Relaxed structures: Ba4PoI4

Films of Ba4PoI4 were cut with (001) or (110) faces. Each has the bulk's composition, and bare surfaces. Indices refer to the conventional cell of the ordered crystal (C2/m). The in-plane lattice was held at the bulk's, and all atoms relaxed.

The (001) surface of Ba4PoI4 (C2/m), 10.4 Å film, relaxed in r2SCAN:
9
Lattice="4.9972 0 0 -2.4986 8.0822 0 0 0 21.272" pbc="T T F"
I 2.499 5.284 6.426
Ba 0 7.368 7.553
I 0 1.624 8.292
Ba 2.499 3.773 9.66
Po 0 6.022 10.636
Ba 0 0.188 11.613
I 2.499 2.337 12.98
Ba 0 4.675 13.719
I 2.499 6.759 14.846

The (001) surface of Ba4PoI4 (C2/m), 10.4 Å film, relaxed in PBEsol:
9
Lattice="4.897 0 0 -2.4485 7.9076 0 0 0 21.272" pbc="T T F"
I 2.449 5.134 6.495
Ba 0 7.2 7.592
I 0 1.586 8.339
Ba 2.448 3.68 9.674
Po 0 5.891 10.636
Ba 0 0.196 11.598
I 2.448 2.29 12.933
Ba 0 4.582 13.68
I 2.449 6.649 14.777

The (110) surface of Ba4PoI4 (C2/m), 9.2 Å film, relaxed in r2SCAN:
18
Lattice="8.4596 0.0303 0 -2.6694 10.7484 0 0 0 21.3456" pbc="T T F"
I 4.948 7.178 6.131
Ba 1.579 1.026 6.901
Ba 5.606 4.17 7.376
I 0.386 8.852 7.587
Po 6.786 1.013 8.072
I 2.76 3.409 9.088
Ba 5.697 8.708 9.108
I 6.89 5.45 10.244
Ba 4.043 0.197 10.289
Ba -0.012 2.21 11.056
I 2.931 7.736 11.102
Ba 4.124 4.478 12.238
I -1.399 9.747 12.257
Po 5.704 1.424 13.273
I 0.975 4.304 13.758
Ba 4.215 9.016 13.97
Ba 2.452 1.381 14.445
I 4.873 6.008 15.214

The (110) surface of Ba4PoI4 (C2/m), 9.2 Å film, relaxed in PBEsol:
18
Lattice="8.278 0.0222 0 -2.6216 10.5364 0 0 0 21.3456" pbc="T T F"
I 4.775 6.876 6.209
Ba 1.619 1.178 6.891
I 0.316 8.803 7.546
Ba 5.46 4.033 7.676
Po 6.767 0.938 8.094
Ba 5.545 8.462 9.092
I 2.65 3.248 9.313
Ba 4.083 0.161 10.248
I 6.828 5.421 10.393
I 2.771 7.493 10.953
Ba -0.141 2.194 11.098
I -1.329 9.644 12.032
Ba 4.054 4.452 12.254
Po 5.453 1.44 13.252
Ba 4.138 8.881 13.67
I 1.004 4.089 13.8
Ba 2.323 1.177 14.454
I 4.823 6.038 15.136
